Relaxed structures from a DFT study of these cases:
- N on O's site with added H near the interface of amorphous Al2O3 on bixbyite In2O3(001)
- N on O's site near the interface of amorphous Al2O3 on bixbyite In2O3(001)

They can include metastable forms and reference structures, such as a clean host or a free molecule. Learned potentials proposed many of the starting structures, and made any amorphous part.

A periodic cell (Al44HIn48NO137, charge +2, net moment 2 μB), relaxed in r2SCAN:
231
Lattice="10.1571 0 0 0 10.1571 0 0 0 26.5713" pbc="T T T"
O 6.692 4.109 0.056
O 2.122 4.539 0.157
O 3.902 9.348 0.309
In 2.642 7.707 0.932
In 0.182 4.952 0.97
In 0.217 9.786 1.033
In 7.957 2.703 1.141
In 5.292 5.393 1.145
In 7.618 7.713 1.145
In 2.749 2.76 1.164
In 5.27 0.499 1.267
O 9.331 1.216 2.061
O 1.217 6.394 2.11
O 6.333 9.073 2.119
O 4.248 3.978 2.205
O 3.996 6.741 2.294
O 9.089 8.637 2.443
O 1.726 9.126 2.388
O 3.667 1.295 2.528
O 8.828 4.141 2.465
O 6.759 6.282 2.467
O 6.532 1.714 2.577
O 1.42 3.604 2.602
In 7.848 0.102 3.313
In 2.686 5.201 3.298
In 10.024 2.658 3.64
In 0.502 7.742 3.615
In 5.52 7.721 3.625
In 4.947 2.639 3.733
In 2.676 0.108 3.967
In 7.809 5.21 3.995
O 9.095 6.821 4.748
O 4.014 8.672 4.732
O 8.774 1.266 4.837
O 1.374 1.689 4.83
O 6.471 3.667 4.778
O 6.797 9.177 4.827
O 3.694 4.112 4.92
O 1.74 6.329 4.857
O 4.133 1.277 5.225
O 9.237 4.017 5.25
O 6.351 6.433 5.186
O 1.268 9.074 5.198
In 0.159 0.455 6.212
In 2.756 2.592 6.228
In 7.752 2.666 6.2
In 5.266 4.927 6.182
In 0.118 5.701 6.177
In 2.705 7.738 6.207
In 7.751 7.788 6.194
In 5.245 9.93 6.196
H 0.299 3.439 6.421
O 0.973 3.838 7.014
O 6.335 1.35 7.161
O 4.15 6.414 7.198
O 9.201 9.091 7.17
O 6.767 4.136 7.517
O 8.723 6.367 7.533
O 3.645 9.173 7.529
O 1.692 1.239 7.594
O 9.107 1.715 7.611
O 1.361 6.71 7.65
O 6.422 8.745 7.612
N 3.865 3.605 7.78
In 7.751 0.16 8.41
In 2.74 5.291 8.537
In 0.452 2.609 8.848
In 5.582 2.705 8.788
In 4.891 7.814 8.778
In 9.955 7.774 8.78
In 2.68 0.145 9.112
In 7.757 5.252 9.087
O 6.431 6.836 9.839
O 6.785 1.291 9.931
O 3.99 1.742 9.918
O 9.089 3.658 9.865
O 1.653 4.114 9.918
O 1.337 8.739 9.878
O 8.73 9.216 9.933
O 3.661 6.433 10.005
O 6.367 4.082 10.297
O 9.186 6.432 10.313
O 4.096 9.172 10.316
O 1.257 1.339 10.384
In 5.186 0.551 11.342
In 7.775 2.729 11.298
In 0.121 4.893 11.312
In 5.271 5.625 11.316
In 7.728 7.804 11.299
In 2.689 7.853 11.339
In 0.111 9.986 11.334
In 2.674 2.691 11.355
O 4.12 4.06 12.157
O 6.282 9.152 12.229
O 1.23 6.447 12.327
O 9.172 1.385 12.374
O 6.405 1.839 12.624
O 6.811 6.383 12.621
O 1.349 3.669 12.735
O 8.749 4.139 12.654
O 4.031 6.897 12.704
O 9.095 8.765 12.658
O 1.679 9.21 12.671
O 3.612 1.332 12.845
In 7.668 0.155 13.435
In 2.72 5.296 13.389
In 0.409 7.739 13.83
In 4.917 2.779 13.853
In 9.98 2.757 13.936
In 5.498 7.779 13.955
In 7.88 5.337 14.181
In 2.537 0.108 14.295
O 3.854 4.325 14.82
O 8.923 7.005 14.909
O 6.968 8.993 14.88
O 4.14 9.097 15.013
O 1.06 1.465 15.104
O 6.716 3.609 15.067
O 8.674 1.158 15.195
O 5.796 1.293 15.178
O 2.09 6.333 15.231
O 6.105 6.187 15.269
O 9.358 4.194 15.373
O 1.095 8.955 15.443
Al 7.25 2.042 15.782
Al 7.985 8.109 15.945
Al 4.757 0.218 16.072
Al 10.123 0.215 16.107
Al 6 4.756 16.242
O 3.333 1.237 16.305
Al 3.08 4.997 16.29
O 1.631 3.94 16.457
Al 1.705 7.377 16.661
Al 1.894 2.149 16.765
Al 0.071 4.817 16.765
O 9.113 9.095 16.924
O 4.621 4.119 17.149
O 0.169 6.547 17.256
O 7.028 7.652 17.349
O 7.454 4.899 17.369
O 0.592 1.135 17.549
O 7.316 2.119 17.546
O 5.625 10.001 17.526
O 3.024 6.274 17.581
O 1.427 8.591 17.99
Al 9.832 8.136 18.335
Al 8.007 3.523 18.421
O 9.777 3.995 18.383
Al 7.445 6.327 18.381
O 2.403 2.827 18.533
Al 5.856 8.447 18.476
Al 4.128 3.24 18.585
Al 6.523 0.885 18.697
O 4.173 8.232 18.959
O 5.934 6.517 19.24
Al 0.715 0.727 19.282
Al 3.778 6.426 19.283
Al 2.562 8.771 19.297
O 4.998 1.854 19.379
O 8.752 6.962 19.431
Al 1.073 3.597 19.475
O 6.818 9.443 19.57
O 9.724 9.525 19.626
O 6.901 3.962 19.71
O 4.179 4.596 19.703
O 2.413 0.297 19.774
O 7.698 1.48 20.018
O 2.172 7.261 20.115
O 0.259 2.189 20.224
Al 5.871 5.299 20.6
Al 8.214 9.88 20.643
O 1.792 4.717 20.653
Al 3.911 1.021 20.751
Al 6.476 2.582 20.89
O 4.356 6.347 21.2
Al 8.463 6.814 21.23
Al 1.506 6.316 21.434
O 3.071 2.43 21.535
Al 3.593 4.23 21.483
Al 9.281 2.3 21.638
O 5.536 1.209 21.707
O 5.409 3.934 21.778
O 7.182 5.756 21.753
O 7.87 8.414 21.785
O 3.706 9.489 21.755
O 9.118 0.562 22.042
O 9.953 6.152 21.956
O 7.76 3.02 22.066
Al 3.956 7.738 22.169
O 0.184 3.383 22.627
O 2.322 7.296 22.736
Al 1.883 2.796 22.916
O 1.457 0.922 22.97
Al 6.83 4.224 23.066
O 2.81 4.46 23.083
Al 2.909 10.13 23.184
Al 6.965 8.329 23.326
Al 10.12 0.046 23.394
Al 5.702 1.162 23.44
Al 9.875 4.971 23.378
O 5.217 7.826 23.472
O 0.06 8.531 23.936
O 6.89 10.029 23.989
O 4.098 0.867 24.125
O 6.173 2.703 24.12
O 8.313 4.702 24.124
O 5.907 5.337 24.248
O 7.862 7.325 24.445
O 0.847 5.806 24.5
Al 1.711 7.598 24.463
O 2.523 9.228 24.604
O 1.744 2.984 24.697
O 9.482 1.021 24.799
Al 2.464 4.767 24.936
Al 4.904 6.673 24.855
O 3.176 6.671 25.266
Al 7.896 0.384 25.376
Al 7.424 5.694 25.351
Al 9.389 7.75 25.372
Al 0.5 2.156 25.585
O 4.292 4.391 25.598
Al 3.236 0.36 25.728
Al 5.521 3.016 25.71
O 6.019 6.802 26.294
O 0.871 7.997 26.282
O 8.567 9.156 26.303
O 6.876 1.341 26.418
O 1.612 1.053 26.539
O 4.271 1.88 26.463
O 9.672 3.205 26.548
O 8.794 6.314 26.526

A periodic cell (Al44HIn48NO137, charge +4, net moment 2 μB), relaxed in HSE06:
231
Lattice="10.1571 0 0 0 10.1571 0 0 0 26.5713" pbc="T T T"
O 1.566 1.106 0.016
O 6.444 3.929 0.263
O 1.974 4.535 0.312
O 3.885 9.487 0.286
In 0.005 5.035 0.79
In 2.691 7.822 0.758
In 0.173 9.793 1.01
In 7.896 2.666 1.074
In 7.534 7.742 1.055
In 5.3 0.565 1.161
In 2.689 2.759 1.23
In 5.237 5.378 1.155
O 9.301 1.214 2.068
O 0.974 6.401 2.084
O 6.283 9.099 2.087
O 3.919 6.808 2.177
O 1.69 9.096 2.343
O 8.801 4.137 2.409
O 9.011 8.642 2.435
O 3.709 1.286 2.522
O 4.181 4.094 2.512
O 6.712 6.325 2.455
O 6.54 1.709 2.61
O 1.537 3.474 2.87
In 2.492 5.332 3.009
In 7.812 0.09 3.266
In 5.48 7.785 3.537
In 9.93 2.657 3.57
In 0.422 7.752 3.564
In 5.004 2.562 3.695
In 2.644 0.055 3.854
In 7.829 5.246 3.903
O 1.207 1.484 4.704
O 4.008 8.723 4.709
O 8.685 1.257 4.837
O 9.149 6.773 4.78
O 6.759 9.234 4.835
O 6.317 3.771 4.855
O 1.868 6.16 4.852
O 6.421 6.56 5.104
O 3.997 1.402 5.237
O 9.152 4.003 5.207
O 1.233 8.99 5.157
In 0.037 0.368 6.141
In 2.34 2.441 6.085
In 2.694 7.704 6.121
In 7.801 7.828 6.141
In 7.761 2.656 6.17
In 0.152 5.53 6.151
In 5.201 9.963 6.178
In 5.62 5.194 6.321
O 4.075 3.627 6.728
O 6.31 1.362 7.184
O 1.333 3.972 7.157
O 4.131 6.358 7.199
O 9.162 9.073 7.184
O 8.708 6.322 7.521
O 3.627 9.133 7.497
O 1.609 1.167 7.562
O 9.065 1.687 7.626
O 6.839 4.101 7.603
O 1.289 6.81 7.564
O 6.398 8.74 7.588
N 4.025 3.779 7.96
In 7.741 0.097 8.428
In 2.503 5.431 8.555
In 0.443 2.642 8.787
In 9.912 7.749 8.769
In 4.891 7.817 8.78
In 5.86 2.627 8.872
In 2.59 0.02 9.057
H 3.39 2.517 9.199
In 7.822 5.253 9.158
O 3.929 1.839 9.626
O 6.416 6.799 9.849
O 9.121 3.623 9.905
O 1.32 8.68 9.884
O 8.733 9.17 9.934
O 6.77 1.166 10.019
O 1.708 4.077 9.955
O 3.626 6.473 9.963
O 1.31 1.323 10.337
O 6.425 4.037 10.34
O 9.226 6.401 10.332
O 4.088 9.261 10.303
In 5.265 5.596 11.328
In 7.751 7.754 11.341
In 0.13 9.968 11.34
In 7.832 2.697 11.389
In 0.141 4.871 11.376
In 2.702 7.852 11.376
In 5.225 0.444 11.482
In 2.602 2.646 11.489
O 4.106 4.021 12.128
O 6.329 9.076 12.279
O 9.208 1.352 12.387
O 1.255 6.435 12.357
O 6.426 1.792 12.646
O 6.825 6.317 12.613
O 9.128 8.739 12.646
O 8.771 4.115 12.688
O 4.062 6.87 12.684
O 1.708 9.22 12.654
O 3.655 1.294 12.781
O 1.332 3.667 12.787
In 2.741 5.297 13.426
In 7.726 0.102 13.486
In 4.949 2.756 13.892
In 0.421 7.727 13.861
In 9.984 2.74 14.013
In 5.523 7.725 14.004
In 7.887 5.311 14.221
In 2.538 0.072 14.341
O 3.827 4.249 14.806
O 8.93 6.987 14.892
O 6.999 8.946 14.896
O 4.182 9.091 14.964
O 1.073 1.451 15.105
O 6.726 3.58 15.089
O 8.686 1.145 15.199
O 5.816 1.263 15.175
O 6.103 6.123 15.271
O 2.155 6.321 15.255
O 9.358 4.181 15.395
O 1.089 8.97 15.406
Al 7.26 2.013 15.81
Al 8.027 8.082 15.973
Al 0 0.192 16.13
Al 4.783 0.183 16.074
O 3.338 1.19 16.248
Al 6.05 4.726 16.302
Al 3.107 4.934 16.314
O 1.635 3.906 16.449
Al 1.742 7.266 16.741
Al 1.927 2.127 16.787
Al 0.075 4.771 16.801
O 9.147 9.074 16.931
O 4.639 4.082 17.145
O 0.177 6.503 17.252
O 7.494 4.874 17.404
O 7.06 7.612 17.353
O 5.64 9.973 17.526
O 0.635 1.107 17.559
O 7.326 2.1 17.559
O 3.026 6.197 17.62
O 1.459 8.548 17.98
O 9.802 3.961 18.407
Al 7.497 6.311 18.415
Al 9.858 8.14 18.358
O 2.435 2.823 18.529
Al 8.032 3.478 18.465
Al 5.887 8.414 18.492
Al 4.16 3.238 18.619
Al 6.519 0.871 18.715
O 4.193 8.193 18.933
Al 0.742 0.726 19.305
Al 3.779 6.409 19.324
O 5.987 6.521 19.263
Al 2.597 8.767 19.292
O 5 1.829 19.379
O 8.805 6.972 19.44
Al 1.115 3.59 19.503
O 6.842 9.44 19.561
O 9.751 9.528 19.625
O 6.913 3.94 19.723
O 4.218 4.595 19.719
O 2.439 0.286 19.778
O 7.707 1.481 20.02
O 2.198 7.269 20.12
O 0.288 2.188 20.237
Al 5.908 5.298 20.611
Al 8.231 9.884 20.643
O 1.833 4.729 20.662
Al 3.933 1.034 20.771
Al 6.507 2.583 20.923
O 4.367 6.344 21.208
Al 8.503 6.84 21.244
Al 1.548 6.327 21.438
O 3.096 2.45 21.547
Al 3.635 4.246 21.52
O 5.546 1.235 21.73
Al 9.326 2.302 21.664
O 7.257 5.736 21.713
O 5.45 3.946 21.796
O 7.851 8.427 21.775
O 3.734 9.497 21.778
O 9.156 0.559 22.033
O 10.004 6.184 21.968
O 7.792 2.994 22.104
Al 3.986 7.736 22.2
O 0.228 3.4 22.63
O 2.352 7.297 22.751
Al 1.922 2.826 22.949
O 1.479 0.966 22.979
Al 6.905 4.256 23.061
O 2.839 4.465 23.13
Al 2.93 0.007 23.184
Al 6.893 8.361 23.298
Al 0.002 0.061 23.382
Al 9.951 4.994 23.368
Al 5.697 1.226 23.469
O 5.193 7.767 23.515
O 0.117 8.546 23.907
O 6.856 10.058 23.971
O 4.076 0.948 24.128
O 8.407 4.749 24.118
O 6.149 2.75 24.186
O 6.068 5.384 24.17
O 7.919 7.457 24.383
Al 1.737 7.654 24.441
O 0.875 5.824 24.554
O 2.496 9.311 24.619
O 1.73 3.021 24.748
O 9.487 1.006 24.79
Al 4.842 6.422 24.884
Al 2.421 4.776 25.06
Al 7.471 5.891 25.148
Al 7.901 0.346 25.339
Al 9.43 7.816 25.336
O 3.133 6.817 25.361
Al 0.461 2.173 25.584
Al 5.299 3.262 25.625
Al 3.196 0.477 25.709
O 4.2 4.659 25.656
O 6.049 6.757 26.272
O 0.849 8.061 26.295
O 8.588 9.149 26.294
O 8.76 6.372 26.45
O 6.946 1.159 26.51
O 4.199 2.01 26.457
O 9.585 3.197 26.52

A periodic cell (Al44HIn48NO137, charge +4), relaxed in HSE06:
231
Lattice="10.1571 0 0 0 10.1571 0 0 0 26.5713" pbc="T T T"
O 1.59 1.088 0
O 6.47 3.902 0.273
O 2.002 4.54 0.298
O 3.902 9.459 0.279
In 0.038 5.01 0.793
In 2.707 7.8 0.773
In 7.547 7.727 1.041
In 0.201 9.786 1
In 5.324 0.528 1.146
In 7.932 2.637 1.073
In 2.717 2.754 1.203
In 5.263 5.354 1.158
O 9.343 1.198 2.075
O 1.011 6.39 2.104
O 6.294 9.065 2.085
O 3.943 6.786 2.187
O 8.863 4.113 2.383
O 6.744 6.305 2.443
O 9.023 8.626 2.416
O 1.709 9.109 2.36
O 3.72 1.264 2.508
O 4.211 4.078 2.528
O 6.566 1.654 2.58
O 1.552 3.473 2.811
In 2.522 5.312 3.034
In 7.838 0.063 3.262
In 0.425 7.763 3.543
In 5.492 7.76 3.542
In 9.999 2.633 3.585
In 5.026 2.506 3.667
In 7.915 5.244 3.849
In 2.644 0.106 3.887
O 6.478 3.641 4.706
O 4.002 8.703 4.723
O 8.765 1.208 4.82
O 1.308 1.589 4.814
O 9.184 6.767 4.782
O 6.767 9.202 4.823
O 1.918 6.121 4.904
O 6.434 6.514 5.089
O 1.219 9.019 5.133
O 9.201 3.989 5.18
O 4.05 1.404 5.254
In 5.758 4.947 6.134
In 2.615 7.732 6.097
In 7.791 7.81 6.148
In 0.095 0.392 6.177
In 2.482 2.553 6.229
In 7.843 2.586 6.15
In 0.146 5.505 6.178
In 5.21 9.946 6.167
O 4.11 3.774 6.868
O 6.316 1.358 7.139
O 9.146 9.086 7.171
O 1.204 3.956 7.283
O 4.431 5.984 7.376
O 6.987 4.04 7.542
O 8.711 6.341 7.528
O 3.612 8.996 7.496
O 1.637 1.166 7.568
O 9.076 1.641 7.646
O 1.298 6.825 7.568
O 6.369 8.728 7.59
N 4.11 4.683 7.983
In 7.67 0.138 8.43
In 5.716 2.783 8.732
In 2.268 5.403 8.732
In 0.376 2.619 8.832
In 4.888 7.828 8.838
In 9.868 7.798 8.765
In 2.572 0.041 9.046
H 3.202 2.713 9.086
In 7.796 5.267 9.144
O 3.82 2.048 9.406
O 6.627 1.275 9.944
O 9.066 3.64 9.919
O 6.396 6.828 9.88
O 1.275 8.714 9.874
O 8.671 9.216 9.934
O 3.54 6.558 9.97
O 1.587 4.058 10.097
O 1.298 1.331 10.349
O 6.378 4.09 10.298
O 9.202 6.426 10.33
O 4.061 9.343 10.277
In 7.75 2.721 11.34
In 5.224 5.609 11.321
In 7.716 7.774 11.35
In 0.088 9.996 11.335
In 0.059 4.894 11.443
In 2.66 7.892 11.391
In 5.216 0.497 11.452
In 2.556 2.671 11.516
O 4.066 4.045 12.13
O 6.291 9.111 12.262
O 9.151 1.376 12.362
O 1.21 6.461 12.396
O 6.397 1.821 12.644
O 6.783 6.341 12.628
O 9.09 8.761 12.64
O 1.678 9.263 12.635
O 8.695 4.117 12.699
O 4.024 6.887 12.685
O 3.634 1.317 12.761
O 1.292 3.692 12.837
In 2.708 5.318 13.45
In 7.685 0.123 13.478
In 4.925 2.766 13.892
In 0.373 7.769 13.866
In 9.934 2.748 14.009
In 5.489 7.732 14.004
In 7.847 5.325 14.233
In 2.504 0.103 14.338
O 3.801 4.24 14.807
O 8.905 6.991 14.904
O 6.975 8.949 14.887
O 4.151 9.106 14.949
O 1.05 1.507 15.115
O 6.701 3.585 15.095
O 8.659 1.155 15.192
O 5.799 1.264 15.164
O 6.064 6.124 15.285
O 2.189 6.327 15.305
O 1.012 9.064 15.337
O 9.326 4.187 15.4
Al 7.233 2.021 15.809
Al 8.005 8.097 15.972
Al 4.762 0.186 16.064
Al 10.12 0.22 16.116
O 3.321 1.198 16.24
Al 6.039 4.726 16.316
Al 3.111 4.906 16.328
O 1.618 3.913 16.464
Al 1.904 2.13 16.777
Al 0.05 4.753 16.807
Al 1.765 7.169 16.826
O 9.129 9.081 16.933
O 4.635 4.057 17.149
O 0.166 6.479 17.269
O 7.487 4.868 17.412
O 7.046 7.606 17.351
O 5.63 9.972 17.514
O 0.621 1.104 17.559
O 7.313 2.095 17.556
O 3.035 6.137 17.672
O 1.466 8.522 17.96
Al 9.85 8.144 18.345
O 9.792 3.946 18.414
Al 7.489 6.309 18.415
O 2.429 2.812 18.53
Al 8.026 3.466 18.468
Al 5.879 8.417 18.477
Al 4.153 3.219 18.626
Al 6.514 0.863 18.709
O 4.192 8.181 18.921
Al 0.746 0.724 19.302
Al 3.813 6.394 19.346
O 5.973 6.497 19.258
Al 2.597 8.753 19.285
O 4.995 1.808 19.377
O 8.798 6.973 19.434
Al 1.115 3.584 19.504
O 6.84 9.429 19.552
O 9.759 9.52 19.618
O 6.914 3.922 19.729
O 4.23 4.568 19.735
O 2.44 0.27 19.773
O 7.709 1.466 20.012
O 2.21 7.261 20.122
O 0.296 2.18 20.242
Al 5.921 5.276 20.616
Al 8.234 9.874 20.634
O 1.839 4.715 20.666
Al 3.942 1.016 20.77
Al 6.522 2.566 20.928
O 4.383 6.332 21.212
Al 8.514 6.83 21.239
Al 1.559 6.316 21.436
Al 3.651 4.225 21.525
O 3.11 2.432 21.552
O 5.559 1.219 21.729
Al 9.347 2.288 21.674
O 7.271 5.723 21.709
O 5.466 3.928 21.808
O 7.86 8.416 21.769
O 3.747 9.483 21.773
O 9.169 0.543 22.027
O 10.015 6.174 21.963
O 7.811 2.978 22.103
Al 4 7.723 22.203
O 0.247 3.387 22.638
O 2.368 7.281 22.749
O 1.492 0.951 22.979
Al 1.941 2.813 22.953
Al 6.922 4.237 23.064
O 2.86 4.452 23.132
Al 2.944 10.15 23.181
Al 6.91 8.343 23.296
Al 0.017 0.04 23.373
Al 9.968 4.985 23.366
Al 5.713 1.208 23.468
O 5.21 7.751 23.516
O 0.137 8.529 23.908
O 6.873 10.04 23.966
O 4.093 0.93 24.125
O 8.425 4.732 24.114
O 6.171 2.731 24.186
O 6.089 5.368 24.171
O 7.939 7.441 24.381
Al 1.758 7.634 24.439
O 0.892 5.816 24.547
O 2.517 9.289 24.611
O 1.758 3.007 24.75
O 9.506 0.988 24.778
Al 4.863 6.404 24.885
Al 2.448 4.771 25.056
Al 7.494 5.874 25.146
Al 7.923 0.327 25.329
Al 9.453 7.795 25.336
O 3.152 6.791 25.356
Al 0.483 2.155 25.569
Al 5.328 3.239 25.629
Al 3.214 0.453 25.704
O 4.229 4.636 25.662
O 6.069 6.737 26.271
O 0.874 8.046 26.301
O 8.612 9.133 26.287
O 8.787 6.353 26.448
O 6.97 1.14 26.498
O 4.225 1.986 26.454
O 9.61 3.177 26.504

A periodic cell (Al44HIn48NO137, charge +3, net moment 1 μB), relaxed in HSE06:
231
Lattice="10.1571 0 0 0 10.1571 0 0 0 26.5713" pbc="T T T"
O 1.589 1.076 -0.002
O 9.606 3.162 0.045
O 6.526 3.943 0.211
O 1.986 4.527 0.22
O 3.872 9.423 0.344
In 2.674 7.721 0.873
In 0.103 4.957 0.958
In 0.22 9.752 1.03
In 7.882 2.643 1.138
In 5.24 5.366 1.107
In 7.571 7.718 1.064
In 5.276 0.539 1.23
In 2.739 2.787 1.168
O 9.309 1.15 2.073
O 1.161 6.355 2.147
O 6.305 9.066 2.102
O 4.199 4.019 2.303
O 3.963 6.746 2.268
O 6.714 6.306 2.418
O 1.705 9.096 2.401
O 3.67 1.305 2.545
O 9.045 8.58 2.465
O 8.813 4.068 2.558
O 6.506 1.685 2.652
O 1.445 3.544 2.677
In 7.816 0.053 3.277
In 2.636 5.196 3.273
In 10.041 2.537 3.542
In 5.471 7.742 3.548
In 0.47 7.702 3.597
In 4.928 2.628 3.745
In 2.658 0.089 3.931
In 7.745 5.265 3.879
O 4.001 8.664 4.733
O 8.749 1.228 4.824
O 1.345 1.627 4.825
O 6.547 3.701 4.772
O 9.1 6.663 4.785
O 6.789 9.162 4.834
O 1.756 6.29 4.878
O 3.723 4.054 5.041
O 6.321 6.468 5.134
O 1.23 9.027 5.186
O 4.111 1.271 5.265
O 9.454 3.813 5.443
H 10.126 3.401 6.018
In 7.717 2.579 6.141
In 5.284 4.975 6.108
In 0.11 0.41 6.169
In 2.68 2.582 6.217
In 0.194 5.674 6.25
In 2.687 7.716 6.173
In 7.744 7.756 6.157
In 5.222 9.898 6.158
O 6.32 1.328 7.171
O 1.247 4.008 7.196
O 4.09 6.29 7.238
O 9.147 9.075 7.161
O 6.699 4.147 7.495
O 8.711 6.345 7.539
O 3.623 9.121 7.515
O 1.582 1.206 7.55
O 9.038 1.718 7.631
O 6.386 8.718 7.593
O 1.338 6.826 7.669
N 3.652 3.234 8.19
In 7.723 0.112 8.402
In 2.627 5.285 8.539
In 0.439 2.696 8.775
In 5.848 2.71 8.762
In 4.854 7.801 8.751
In 9.915 7.793 8.775
In 2.552 0.083 8.999
In 7.754 5.285 9.1
O 3.715 2.304 9.2
O 6.394 6.848 9.849
O 9.053 3.661 9.858
O 1.292 8.757 9.887
O 8.709 9.239 9.933
O 6.653 1.229 9.973
O 1.594 4.189 10.022
O 3.611 6.513 9.982
O 1.341 1.391 10.328
O 6.377 4.085 10.296
O 9.165 6.454 10.322
O 4.046 9.391 10.264
In 7.794 2.749 11.34
In 5.241 5.656 11.31
In 7.728 7.8 11.318
In 2.677 7.905 11.349
In 0.127 10.04 11.318
In 2.588 2.787 11.397
In 0.096 4.954 11.364
In 5.217 0.484 11.475
O 4.104 4.085 12.122
O 6.307 9.116 12.271
O 9.191 1.412 12.357
O 1.223 6.504 12.388
O 6.432 1.832 12.636
O 6.798 6.37 12.617
O 9.101 8.803 12.62
O 1.703 9.289 12.617
O 3.638 1.381 12.704
O 8.74 4.162 12.664
O 4.029 6.925 12.687
O 1.328 3.742 12.787
In 2.72 5.352 13.441
In 7.715 0.141 13.467
In 0.381 7.814 13.839
In 4.936 2.793 13.853
In 9.981 2.796 13.968
In 5.504 7.758 13.994
In 7.87 5.35 14.206
In 2.51 0.146 14.305
O 3.817 4.259 14.795
O 8.921 7.017 14.889
O 6.987 8.978 14.887
O 4.161 9.147 14.919
O 1.065 1.554 15.102
O 6.723 3.609 15.074
O 8.67 1.174 15.182
O 5.798 1.299 15.157
O 6.083 6.146 15.276
O 2.222 6.341 15.32
O 1.003 9.123 15.297
O 9.346 4.208 15.377
Al 7.244 2.041 15.791
Al 8.016 8.114 15.963
Al 4.77 0.21 16.051
Al 10.12 0.248 16.096
O 3.327 1.213 16.235
Al 6.055 4.74 16.297
Al 3.131 4.911 16.321
O 1.631 3.928 16.46
Al 1.912 2.145 16.768
Al 0.057 4.756 16.798
Al 1.783 7.145 16.85
O 9.141 9.095 16.925
O 4.656 4.062 17.141
O 0.173 6.479 17.265
O 7.059 7.616 17.343
O 7.5 4.875 17.403
O 0.63 1.113 17.547
O 7.322 2.103 17.544
O 5.637 9.98 17.503
O 3.049 6.124 17.686
O 1.477 8.52 17.949
Al 9.855 8.156 18.336
O 9.799 3.946 18.404
Al 7.497 6.317 18.409
O 2.441 2.82 18.521
Al 8.031 3.471 18.462
Al 5.886 8.423 18.468
Al 4.167 3.224 18.622
Al 6.525 0.867 18.703
O 4.2 8.184 18.911
O 5.979 6.495 19.248
Al 0.754 0.726 19.291
Al 2.604 8.752 19.282
O 5.005 1.808 19.378
Al 3.827 6.396 19.356
O 8.804 6.984 19.425
Al 1.124 3.586 19.501
O 6.848 9.43 19.546
O 9.765 9.525 19.611
O 6.915 3.918 19.721
O 4.242 4.566 19.739
O 2.447 0.27 19.762
O 7.716 1.464 20.006
O 2.217 7.261 20.117
O 0.301 2.178 20.226
Al 5.93 5.276 20.619
Al 8.241 9.873 20.642
O 1.854 4.72 20.652
Al 3.952 1.007 20.779
Al 6.524 2.563 20.928
O 4.402 6.348 21.204
Al 8.524 6.831 21.235
Al 1.574 6.317 21.442
O 3.11 2.42 21.548
Al 3.654 4.204 21.524
O 5.572 1.21 21.734
Al 9.352 2.286 21.664
O 7.287 5.718 21.697
O 5.472 3.925 21.807
O 7.87 8.413 21.779
O 3.748 9.487 21.774
O 10.024 6.175 21.947
O 9.174 0.544 22.031
O 7.816 2.977 22.091
Al 4.018 7.729 22.212
O 0.25 3.4 22.596
O 2.383 7.289 22.745
O 1.488 0.941 22.979
Al 1.926 2.802 22.952
Al 6.936 4.219 23.078
O 2.855 4.442 23.118
Al 2.941 10.145 23.192
Al 6.943 8.317 23.33
Al 0.005 0.05 23.405
Al 9.973 4.987 23.359
Al 5.724 1.179 23.48
O 5.232 7.745 23.515
O 0.14 8.54 23.936
O 6.893 10.02 23.994
O 4.102 0.909 24.132
O 8.444 4.698 24.122
O 6.187 2.709 24.18
O 6.118 5.364 24.166
O 7.967 7.393 24.404
O 0.896 5.845 24.506
Al 1.772 7.625 24.455
O 2.536 9.271 24.617
O 1.704 3.012 24.728
O 9.489 1.008 24.803
Al 4.878 6.388 24.877
Al 2.443 4.777 25.037
Al 7.516 5.821 25.196
O 3.166 6.763 25.348
Al 7.92 0.323 25.381
Al 9.475 7.756 25.364
Al 0.466 2.17 25.62
Al 5.349 3.212 25.632
O 4.243 4.605 25.625
Al 3.222 0.409 25.736
O 6.075 6.74 26.263
O 0.892 8.025 26.318
O 8.627 9.113 26.306
O 4.243 1.953 26.446
O 6.952 1.127 26.548
O 8.814 6.314 26.499
